Relaxed structures from a DFT study of Al(hfac)(CH3) adsorbed on Al-terminated θ-CuAl2(001)

They can include metastable forms and reference structures, such as a clean host or a free molecule. Learned potentials proposed many of the starting structures, and made any amorphous part.

A slab (Al81C6Cu30F6H4O2), relaxed in rev-vdW-DF2 with the first 60 atoms held:
129
Lattice="13.5152 0 0 0 13.5152 0 0 0 25" pbc="T T F"
Al 2.275 0.068 6
Al 5.474 0.428 6
Al 13.447 2.275 6
Al 3.131 2.635 6
Al 7.681 2.771 6
Al 10.88 3.131 6
Al 5.338 4.978 6
Al 8.537 5.338 6
Al 13.087 5.474 6
Al 2.771 5.834 6
Al 10.744 7.681 6
Al 0.428 8.041 6
Al 4.978 8.177 6
Al 8.177 8.537 6
Al 2.635 10.384 6
Al 5.834 10.744 6
Al 10.384 10.88 6
Al 0.068 11.24 6
Al 8.041 13.087 6
Al 11.24 13.447 6
Cu 0 0 7.218
Cu 9.461 1.352 7.218
Cu 5.406 2.703 7.218
Cu 1.352 4.055 7.218
Cu 10.812 5.406 7.218
Cu 6.758 6.758 7.218
Cu 2.703 8.109 7.218
Cu 12.164 9.461 7.218
Cu 8.109 10.812 7.218
Cu 4.055 12.164 7.218
Al 3.987 0.924 8.435
Al 7.186 1.284 8.435
Al 11.736 1.419 8.435
Al 1.419 1.779 8.435
Al 9.393 3.627 8.435
Al 12.591 3.987 8.435
Al 3.627 4.122 8.435
Al 6.826 4.482 8.435
Al 1.284 6.33 8.435
Al 4.482 6.69 8.435
Al 9.033 6.826 8.435
Al 12.232 7.186 8.435
Al 6.69 9.033 8.435
Al 9.889 9.393 8.435
Al 0.924 9.529 8.435
Al 4.122 9.889 8.435
Al 12.096 11.736 8.435
Al 1.779 12.096 8.435
Al 6.33 12.232 8.435
Al 9.529 12.591 8.435
Cu 0 0 9.653
Cu 9.461 1.352 9.653
Cu 5.406 2.703 9.653
Cu 1.352 4.055 9.653
Cu 10.812 5.406 9.653
Cu 6.758 6.758 9.653
Cu 2.703 8.109 9.653
Cu 12.164 9.461 9.653
Cu 8.109 10.812 9.653
Cu 4.055 12.164 9.653
Al 2.298 0.045 10.826
Al 3.133 2.585 10.779
Al 7.683 2.785 10.803
Al 10.93 3.115 10.799
Al 5.315 4.984 10.814
Al 8.521 5.325 10.807
Al 13.099 5.485 10.805
Al 2.785 5.828 10.817
Al 10.699 7.697 10.798
Al 0.421 8.032 10.819
Al 4.969 8.215 10.782
Al 2.649 10.414 10.832
Al 5.817 10.752 10.826
Al 10.373 10.901 10.817
Al 0.113 11.249 10.755
Al 7.992 13.088 10.764
Al 11.25 13.425 10.815
Al 5.456 0.41 10.862
Al 13.483 2.254 10.864
Al 8.143 8.55 10.866
Cu 9.489 1.349 12.112
Cu 5.395 2.66 12.146
Cu 1.374 4.022 12.143
Cu 10.808 5.405 12.114
Cu 6.73 6.777 12.141
Cu 2.677 8.146 12.142
Cu 12.154 9.471 12.12
Cu 4.079 12.15 12.075
Cu 8.052 10.806 12.164
Cu 0.071 13.495 12.17
Al 0.939 9.794 12.927
Al 7.198 1.139 12.959
Al 1.733 1.705 13.034
Al 6.372 9.1 13.039
Al 11.771 1.444 13.089
Al 9.34 3.641 13.056
Al 12.577 3.941 13.079
Al 3.662 4.153 13.089
Al 6.851 4.472 13.078
Al 1.24 6.325 13.082
Al 4.439 6.681 13.092
Al 9.041 6.871 13.076
Al 12.271 7.172 13.065
Al 9.872 9.36 13.09
Al 12.05 11.764 13.072
Al 9.525 12.58 13.083
Al 6.284 12.15 13.304
Al 4.246 0.763 13.436
Al 3.856 9.997 13.382
Al 1.969 12.344 13.398
O 3.489 10.587 15.113
O 5.782 12.321 15.091
C 2.679 11.87 15.323
C 4.773 13.454 15.298
F 6.639 1.418 15.718
F 0.789 10.448 15.818
C 3.655 12.767 16.085
C 5.463 0.927 16.224
Al 4.863 11.174 16.25
C 1.559 11.48 16.276
F 4.658 1.997 16.456
F 0.727 12.537 16.478
H 6.474 9.249 16.695
H 3.177 13.409 16.83
C 5.851 9.898 17.331
F 5.794 0.406 17.441
F 1.997 11.078 17.507
H 5.175 9.246 17.905
H 6.519 10.402 18.045

A slab (Al81C6Cu30F6H4O2), relaxed in rev-vdW-DF2 with the first 60 atoms held:
129
Lattice="13.5152 0 0 0 13.5152 0 0 0 25" pbc="T T F"
Al 2.275 0.068 6
Al 5.474 0.428 6
Al 13.447 2.275 6
Al 3.131 2.635 6
Al 7.681 2.771 6
Al 10.88 3.131 6
Al 5.338 4.978 6
Al 8.537 5.338 6
Al 13.087 5.474 6
Al 2.771 5.834 6
Al 10.744 7.681 6
Al 0.428 8.041 6
Al 4.978 8.177 6
Al 8.177 8.537 6
Al 2.635 10.384 6
Al 5.834 10.744 6
Al 10.384 10.88 6
Al 0.068 11.24 6
Al 8.041 13.087 6
Al 11.24 13.447 6
Cu 0 0 7.218
Cu 9.461 1.352 7.218
Cu 5.406 2.703 7.218
Cu 1.352 4.055 7.218
Cu 10.812 5.406 7.218
Cu 6.758 6.758 7.218
Cu 2.703 8.109 7.218
Cu 12.164 9.461 7.218
Cu 8.109 10.812 7.218
Cu 4.055 12.164 7.218
Al 3.987 0.924 8.435
Al 7.186 1.284 8.435
Al 11.736 1.419 8.435
Al 1.419 1.779 8.435
Al 9.393 3.627 8.435
Al 12.591 3.987 8.435
Al 3.627 4.122 8.435
Al 6.826 4.482 8.435
Al 1.284 6.33 8.435
Al 4.482 6.69 8.435
Al 9.033 6.826 8.435
Al 12.232 7.186 8.435
Al 6.69 9.033 8.435
Al 9.889 9.393 8.435
Al 0.924 9.529 8.435
Al 4.122 9.889 8.435
Al 12.096 11.736 8.435
Al 1.779 12.096 8.435
Al 6.33 12.232 8.435
Al 9.529 12.591 8.435
Cu 0 0 9.653
Cu 9.461 1.352 9.653
Cu 5.406 2.703 9.653
Cu 1.352 4.055 9.653
Cu 10.812 5.406 9.653
Cu 6.758 6.758 9.653
Cu 2.703 8.109 9.653
Cu 12.164 9.461 9.653
Cu 8.109 10.812 9.653
Cu 4.055 12.164 9.653
Al 2.278 0.089 10.816
Al 5.5 0.433 10.825
Al 13.425 2.268 10.784
Al 3.114 2.628 10.82
Al 7.695 2.809 10.756
Al 10.905 3.103 10.765
Al 5.306 4.999 10.804
Al 8.545 5.336 10.802
Al 2.77 5.828 10.809
Al 10.729 7.681 10.812
Al 0.423 8.005 10.801
Al 4.993 8.22 10.806
Al 8.199 8.543 10.816
Al 2.622 10.406 10.811
Al 5.84 10.768 10.848
Al 10.4 10.937 10.763
Al 0.085 11.245 10.8
Al 8.026 13.098 10.845
Al 13.082 5.452 10.866
Al 11.228 13.48 10.87
Cu 9.419 1.34 12.083
Cu 5.392 2.738 12.129
Cu 1.292 4.041 12.149
Cu 10.838 5.383 12.138
Cu 6.767 6.78 12.129
Cu 2.713 8.124 12.118
Cu 12.177 9.437 12.106
Cu 8.113 10.832 12.121
Cu 4.066 12.197 12.139
Cu 13.465 0.032 12.163
Al 12.461 3.614 13.036
Al 6.933 4.506 13.012
Al 12.03 11.713 12.999
Al 3.921 0.971 13.085
Al 1.427 1.769 13.108
Al 9.416 3.614 13.054
Al 3.586 4.181 13.09
Al 1.264 6.351 13.096
Al 4.467 6.648 13.072
Al 9.077 6.892 13.086
Al 12.288 7.166 13.09
Al 6.651 9.066 13.091
Al 9.897 9.402 13.079
Al 0.947 9.586 13.07
Al 4.168 9.902 13.088
Al 1.759 12.079 13.086
Al 6.373 12.419 13.062
Al 9.546 12.548 13.146
Al 7.257 1.653 13.261
Al 11.477 1.135 13.506
O 9.338 13.048 14.959
O 7.512 1.534 15.171
C 10.364 0.508 15.334
Al 7.516 13.173 15.356
C 8.539 2.198 15.829
C 9.806 1.739 15.916
F 11.807 12.188 15.922
F 7.08 4.077 16.056
C 11.27 13.358 16.363
H 10.502 2.342 16.503
F 12.304 0.665 16.687
C 8.052 3.351 16.672
F 9.054 4.197 17.002
C 7.022 12.568 17.141
H 7.24 11.497 17.274
H 5.95 12.718 17.337
F 10.624 13.054 17.525
F 7.5 2.898 17.832
H 7.591 13.124 17.903

A slab (Al81C6Cu30F6H4O2), relaxed in rev-vdW-DF2 with the first 60 atoms held:
129
Lattice="13.5152 0 0 0 13.5152 0 0 0 25" pbc="T T F"
Al 2.275 0.068 6
Al 5.474 0.428 6
Al 13.447 2.275 6
Al 3.131 2.635 6
Al 7.681 2.771 6
Al 10.88 3.131 6
Al 5.338 4.978 6
Al 8.537 5.338 6
Al 13.087 5.474 6
Al 2.771 5.834 6
Al 10.744 7.681 6
Al 0.428 8.041 6
Al 4.978 8.177 6
Al 8.177 8.537 6
Al 2.635 10.384 6
Al 5.834 10.744 6
Al 10.384 10.88 6
Al 0.068 11.24 6
Al 8.041 13.087 6
Al 11.24 13.447 6
Cu 0 0 7.218
Cu 9.461 1.352 7.218
Cu 5.406 2.703 7.218
Cu 1.352 4.055 7.218
Cu 10.812 5.406 7.218
Cu 6.758 6.758 7.218
Cu 2.703 8.109 7.218
Cu 12.164 9.461 7.218
Cu 8.109 10.812 7.218
Cu 4.055 12.164 7.218
Al 3.987 0.924 8.435
Al 7.186 1.284 8.435
Al 11.736 1.419 8.435
Al 1.419 1.779 8.435
Al 9.393 3.627 8.435
Al 12.591 3.987 8.435
Al 3.627 4.122 8.435
Al 6.826 4.482 8.435
Al 1.284 6.33 8.435
Al 4.482 6.69 8.435
Al 9.033 6.826 8.435
Al 12.232 7.186 8.435
Al 6.69 9.033 8.435
Al 9.889 9.393 8.435
Al 0.924 9.529 8.435
Al 4.122 9.889 8.435
Al 12.096 11.736 8.435
Al 1.779 12.096 8.435
Al 6.33 12.232 8.435
Al 9.529 12.591 8.435
Cu 0 0 9.653
Cu 9.461 1.352 9.653
Cu 5.406 2.703 9.653
Cu 1.352 4.055 9.653
Cu 10.812 5.406 9.653
Cu 6.758 6.758 9.653
Cu 2.703 8.109 9.653
Cu 12.164 9.461 9.653
Cu 8.109 10.812 9.653
Cu 4.055 12.164 9.653
Al 2.289 0.106 10.756
Al 5.499 0.4 10.765
Al 13.415 2.296 10.804
Al 3.139 2.632 10.802
Al 10.879 3.125 10.809
Al 5.323 4.978 10.811
Al 8.533 5.302 10.801
Al 13.102 5.517 10.806
Al 2.793 5.84 10.816
Al 10.731 7.703 10.811
Al 0.434 8.065 10.848
Al 4.994 8.234 10.763
Al 8.195 8.541 10.8
Al 2.62 10.395 10.845
Al 10.387 10.901 10.816
Al 0.094 11.245 10.824
Al 8.019 13.081 10.784
Al 11.223 13.44 10.82
Al 7.676 2.749 10.866
Al 5.822 10.777 10.87
Cu 13.502 0.035 12.13
Cu 9.402 1.337 12.149
Cu 5.432 2.68 12.137
Cu 1.361 4.077 12.129
Cu 10.822 5.421 12.118
Cu 6.771 6.734 12.106
Cu 2.707 8.13 12.122
Cu 12.175 9.494 12.139
Cu 4.013 12.152 12.083
Cu 8.059 10.844 12.163
Al 7.055 0.911 13.036
Al 1.526 1.803 13.012
Al 6.626 9.009 12.998
Al 4.011 0.911 13.054
Al 11.696 1.478 13.09
Al 9.373 3.648 13.096
Al 12.576 3.945 13.072
Al 3.671 4.189 13.086
Al 6.882 4.463 13.09
Al 1.245 6.362 13.091
Al 4.491 6.699 13.079
Al 9.056 6.883 13.07
Al 12.277 7.198 13.088
Al 9.868 9.376 13.086
Al 0.967 9.718 13.061
Al 4.141 9.845 13.145
Al 12.03 11.783 13.085
Al 9.536 12.581 13.109
Al 1.853 12.468 13.264
Al 6.071 11.947 13.506
O 3.934 10.344 14.957
O 2.108 12.344 15.174
C 4.961 11.318 15.334
Al 2.113 10.467 15.354
C 3.135 13.006 15.835
F 6.4 9.479 15.919
C 4.403 12.547 15.92
F 1.687 1.378 16.059
C 5.867 10.65 16.361
H 5.099 13.148 16.509
C 2.647 0.64 16.68
F 6.905 11.47 16.683
F 3.651 1.477 17.028
C 1.623 9.849 17.136
H 1.809 8.77 17.246
H 0.559 10.03 17.349
F 5.224 10.348 17.525
F 2.079 0.182 17.831
H 2.221 10.372 17.899

A slab (Al81C6Cu30F6H4O2), relaxed in rev-vdW-DF2 with the first 60 atoms held:
129
Lattice="13.5152 0 0 0 13.5152 0 0 0 25" pbc="T T F"
Al 2.275 0.068 6
Al 5.474 0.428 6
Al 13.447 2.275 6
Al 3.131 2.635 6
Al 7.681 2.771 6
Al 10.88 3.131 6
Al 5.338 4.978 6
Al 8.537 5.338 6
Al 13.087 5.474 6
Al 2.771 5.834 6
Al 10.744 7.681 6
Al 0.428 8.041 6
Al 4.978 8.177 6
Al 8.177 8.537 6
Al 2.635 10.384 6
Al 5.834 10.744 6
Al 10.384 10.88 6
Al 0.068 11.24 6
Al 8.041 13.087 6
Al 11.24 13.447 6
Cu 0 0 7.218
Cu 9.461 1.352 7.218
Cu 5.406 2.703 7.218
Cu 1.352 4.055 7.218
Cu 10.812 5.406 7.218
Cu 6.758 6.758 7.218
Cu 2.703 8.109 7.218
Cu 12.164 9.461 7.218
Cu 8.109 10.812 7.218
Cu 4.055 12.164 7.218
Al 3.987 0.924 8.435
Al 7.186 1.284 8.435
Al 11.736 1.419 8.435
Al 1.419 1.779 8.435
Al 9.393 3.627 8.435
Al 12.591 3.987 8.435
Al 3.627 4.122 8.435
Al 6.826 4.482 8.435
Al 1.284 6.33 8.435
Al 4.482 6.69 8.435
Al 9.033 6.826 8.435
Al 12.232 7.186 8.435
Al 6.69 9.033 8.435
Al 9.889 9.393 8.435
Al 0.924 9.529 8.435
Al 4.122 9.889 8.435
Al 12.096 11.736 8.435
Al 1.779 12.096 8.435
Al 6.33 12.232 8.435
Al 9.529 12.591 8.435
Cu 0 0 9.653
Cu 9.461 1.352 9.653
Cu 5.406 2.703 9.653
Cu 1.352 4.055 9.653
Cu 10.812 5.406 9.653
Cu 6.758 6.758 9.653
Cu 2.703 8.109 9.653
Cu 12.164 9.461 9.653
Cu 8.109 10.812 9.653
Cu 4.055 12.164 9.653
Al 8.518 5.298 10.725
Al 2.285 0.078 10.825
Al 5.471 0.419 10.814
Al 13.449 2.283 10.815
Al 3.123 2.637 10.826
Al 7.669 2.769 10.811
Al 10.926 3.116 10.783
Al 5.302 5.005 10.797
Al 13.083 5.516 10.774
Al 0.406 8.041 10.786
Al 5 8.184 10.804
Al 5.84 10.705 10.782
Al 10.395 10.882 10.767
Al 0.099 11.215 10.797
Al 7.995 13.095 10.786
Al 11.25 13.425 10.795
Al 2.748 5.857 10.884
Al 10.715 7.679 10.915
Al 8.216 8.541 10.924
Al 2.645 10.366 10.866
Cu 0.018 0.012 12.129
Cu 9.456 1.349 12.113
Cu 5.4 2.698 12.131
Cu 10.839 5.397 12.08
Cu 12.127 9.424 12.148
Cu 8.131 10.826 12.083
Cu 4.049 12.127 12.136
Cu 1.345 4.115 12.151
Cu 6.801 6.827 12.173
Cu 2.695 8.107 12.169
Al 9.364 3.587 13.031
Al 0.874 6.482 13.046
Al 9.611 12.62 12.994
Al 3.936 0.915 13.086
Al 7.143 1.174 13.074
Al 11.762 1.492 13.079
Al 1.47 1.808 13.088
Al 12.586 3.978 13.082
Al 3.66 4.207 13.085
Al 6.836 4.461 13.051
Al 4.506 6.686 13.118
Al 0.892 9.518 13.128
Al 4.42 9.781 13.053
Al 12.13 11.759 13.072
Al 1.747 11.998 13.075
Al 6.321 12.194 13.09
Al 8.94 6.325 13.222
Al 10.047 9.898 13.339
Al 11.82 7.308 13.508
Al 6.987 9.082 13.451
O 9.328 6.523 14.988
O 7.942 8.966 15.072
C 10.63 7.247 15.31
C 9.375 9.518 15.251
F 8.401 11.708 15.591
F 11.655 5.115 15.78
C 10.093 8.455 16.075
C 9.196 10.74 16.141
Al 8.317 7.536 16.208
C 11.331 6.332 16.306
H 6.091 6.341 16.444
F 10.392 11.318 16.415
F 12.48 6.901 16.747
H 10.774 8.861 16.828
C 6.858 6.681 17.161
F 8.615 10.442 17.341
F 10.573 6.05 17.413
H 7.197 5.8 17.725
H 6.365 7.366 17.867
